Relaxed structures: R32 Ni3S2(10-11) on R-3m MgAl2Se4(0001)

5 cells of Ni3S2(10-11) on 6 of MgAl2Se4(0001), with [1-10-1] along [1-210]; the film is strained by +0.2% and −3.7% in the plane and +2.0% along its normal. The learned potential PET-MAD placed the film on the substrate, for up to three pairs of terminations. DFT then relaxed up to 6 Å on each side of the interface, with the rest of the substrate held and the rest of the film rigid, and the same atoms of each slab alone.

The interface (24 Al, 12 Mg, 45 Ni, 30 S and 48 Se atoms), relaxed in r2SCAN+rVV10:
159
Lattice="3.8742 0 0 0 20.1307 0 0 0 50.4" pbc="T T F"
Se 1.94 1.104 7.334
Se 0.003 4.459 7.334
Se 1.94 7.814 7.334
Se 0.003 11.169 7.334
Se 1.94 14.524 7.334
Se 0.003 17.88 7.334
Al 0.003 2.222 8.393
Al 1.94 5.577 8.393
Al 0.003 8.932 8.393
Al 1.94 12.288 8.393
Al 0.003 15.643 8.393
Al 1.94 18.998 8.393
Se 0.001 2.236 10.677
Se 1.938 5.591 10.677
Se 0.001 8.946 10.677
Se 1.938 12.301 10.677
Se 0.001 15.656 10.677
Se 1.938 19.012 10.677
Mg 1.937 1.118 12.111
Mg 0 4.473 12.111
Mg 1.937 7.829 12.111
Mg 0 11.184 12.111
Mg 1.937 14.539 12.111
Mg 0 17.894 12.111
Se 0 0 13.543
Se 1.937 3.355 13.543
Se 0 6.71 13.543
Se 1.937 10.065 13.543
Se 0 13.421 13.543
Se 1.937 16.776 13.543
Al 0 0 15.828
Al 1.937 3.355 15.828
Al 0 6.71 15.828
Al 1.937 10.065 15.828
Al 0 13.421 15.828
Al 1.937 16.776 15.828
Se 1.937 1.118 16.88
Se 0 4.473 16.88
Se 1.937 7.829 16.88
Se 0 11.184 16.88
Se 1.937 14.539 16.88
Se 0 17.894 16.88
Se 0 0 20.198
Se 1.937 3.355 20.198
Se 0 6.71 20.198
Se 1.937 10.065 20.198
Se 0 13.421 20.198
Se 1.937 16.776 20.198
Al 1.937 1.118 21.251
Al 0 4.473 21.251
Al 1.937 7.829 21.251
Al 0 11.184 21.251
Al 1.937 14.539 21.251
Al 0 17.894 21.251
Se 1.937 1.118 23.535
Se 0 4.473 23.535
Se 1.937 7.829 23.535
Se 0 11.184 23.535
Se 1.937 14.539 23.535
Se 0 17.894 23.535
Mg 0 0 24.968
Mg 1.937 3.355 24.968
Mg 0 6.71 24.968
Mg 1.937 10.065 24.968
Mg 0 13.421 24.968
Mg 1.937 16.776 24.968
Se 3.866 2.238 26.385
Se 1.946 5.594 26.432
Se 3.868 8.939 26.43
Se 1.943 12.3 26.397
Se 3.868 15.66 26.366
Se 1.944 19.012 26.357
Al 3.851 15.688 28.642
Al 1.96 19.01 28.633
Al 3.847 2.224 28.668
Al 1.962 5.567 28.722
Al 3.864 8.954 28.721
Al 1.946 12.327 28.681
Se 1.899 3.316 29.748
Se 0.017 13.476 29.706
Se 1.905 16.793 29.68
Se 0.031 20.105 29.679
Se 0.039 6.692 29.806
Se 1.917 10.1 29.767
S 3.066 4.576 32.803
Ni 0.016 6.615 32.831
S 3.047 8.634 32.801
S 3.028 12.623 32.844
S 3.072 16.657 32.82
S 3.024 0.572 32.855
Ni 0.015 2.57 32.939
Ni 0.015 10.634 32.934
Ni 0.008 14.643 32.925
Ni 3.868 18.685 32.944
Ni 1.122 4.646 33.814
Ni 1.115 8.662 33.823
Ni 1.128 16.715 33.842
Ni 1.095 0.614 33.871
Ni 1.098 12.685 33.865
S 1.079 6.624 34.837
S 1.092 2.613 34.883
Ni 3.014 3.662 34.949
Ni 3.016 7.661 34.917
S 1.077 10.642 34.885
S 1.095 14.677 34.882
S 1.081 18.699 34.888
Ni 2.997 11.691 34.965
Ni 3.021 15.722 34.951
Ni 2.998 19.75 34.968
S 3.072 0.596 36.935
Ni 0.157 2.607 36.919
S 3.071 4.627 36.931
Ni 0.16 6.628 36.907
S 3.07 8.632 36.918
Ni 0.152 10.646 36.923
S 3.072 12.672 36.935
Ni 0.159 14.68 36.922
S 3.071 16.696 36.931
Ni 0.155 18.704 36.926
Ni 1.146 0.612 37.959
Ni 1.146 4.638 37.959
Ni 1.146 8.664 37.959
Ni 1.146 12.69 37.959
Ni 1.146 16.716 37.959
S 1.134 2.575 38.963
Ni 3.065 3.599 39.01
S 1.134 6.601 38.963
Ni 3.065 7.625 39.01
S 1.134 10.627 38.963
Ni 3.065 11.651 39.01
S 1.134 14.653 38.963
Ni 3.065 15.677 39.01
S 1.134 18.68 38.963
Ni 3.065 19.703 39.01
S 3.101 0.535 41.014
Ni 0.233 2.537 40.978
S 3.101 4.561 41.014
Ni 0.233 6.563 40.978
S 3.101 8.587 41.014
Ni 0.233 10.589 40.978
S 3.101 12.613 41.014
Ni 0.233 14.615 40.978
S 3.101 16.64 41.014
Ni 0.233 18.641 40.978
Ni 1.155 0.562 42.078
Ni 1.155 4.588 42.078
Ni 1.155 8.614 42.078
Ni 1.155 12.64 42.078
Ni 1.155 16.667 42.078
Ni 3.043 3.445 42.977
Ni 3.043 7.471 42.977
Ni 3.043 11.497 42.977
Ni 3.043 15.524 42.977
Ni 3.043 19.55 42.977
S 1.107 2.549 43.096
S 1.107 6.575 43.096
S 1.107 10.601 43.096
S 1.107 14.627 43.096
S 1.107 18.653 43.096

The strained slab of R32 Ni3S2(10-11) alone (45 Ni and 30 S atoms), relaxed in r2SCAN+rVV10:
75
Lattice="3.8742 0 0 0 20.1307 0 0 0 24" pbc="T T F"
S 3.05 0.525 6.848
S 3.049 4.551 6.848
S 3.049 8.577 6.848
S 3.05 12.603 6.848
S 3.05 16.629 6.848
Ni 3.869 2.541 6.997
Ni 3.869 6.567 6.997
Ni 3.869 10.594 6.998
Ni 3.87 14.62 6.997
Ni 3.869 18.646 6.997
Ni 1.111 0.581 7.896
Ni 1.111 4.607 7.896
Ni 1.111 8.633 7.896
Ni 1.111 12.659 7.896
Ni 1.111 16.686 7.896
S 1.086 2.569 8.938
S 1.086 6.596 8.938
S 1.086 10.622 8.937
S 1.086 14.648 8.938
S 1.087 18.674 8.938
Ni 3.007 3.621 9.007
Ni 3.007 7.647 9.007
Ni 3.007 11.673 9.007
Ni 3.008 15.7 9.007
Ni 3.008 19.726 9.007
S 3.075 0.561 10.989
Ni 0.161 2.57 10.979
S 3.076 4.587 10.989
Ni 0.161 6.596 10.979
S 3.076 8.614 10.989
Ni 0.161 10.623 10.979
S 3.076 12.64 10.989
Ni 0.161 14.649 10.979
S 3.076 16.666 10.989
Ni 0.161 18.675 10.979
Ni 1.151 0.576 12.019
Ni 1.151 4.602 12.019
Ni 1.151 8.628 12.019
Ni 1.151 12.654 12.019
Ni 1.151 16.68 12.019
S 1.14 2.539 13.023
S 1.14 6.565 13.023
S 1.14 10.591 13.023
S 1.14 14.618 13.023
S 1.14 18.644 13.023
Ni 3.07 3.563 13.069
Ni 3.07 7.589 13.069
Ni 3.07 11.615 13.069
Ni 3.07 15.641 13.069
Ni 3.07 19.667 13.069
Ni 0.238 2.501 15.038
Ni 0.238 6.527 15.038
Ni 0.238 10.553 15.038
Ni 0.238 14.579 15.038
Ni 0.238 18.605 15.038
S 3.106 0.499 15.073
S 3.106 4.525 15.073
S 3.106 8.551 15.073
S 3.106 12.578 15.073
S 3.106 16.604 15.073
Ni 1.161 0.526 16.137
Ni 1.161 4.552 16.137
Ni 1.161 8.578 16.137
Ni 1.161 12.604 16.137
Ni 1.161 16.631 16.137
Ni 3.048 3.409 17.037
Ni 3.048 7.435 17.037
Ni 3.048 11.461 17.037
Ni 3.048 15.488 17.037
Ni 3.048 19.514 17.037
S 1.112 2.513 17.156
S 1.112 6.539 17.156
S 1.112 10.565 17.156
S 1.112 14.591 17.156
S 1.112 18.617 17.156
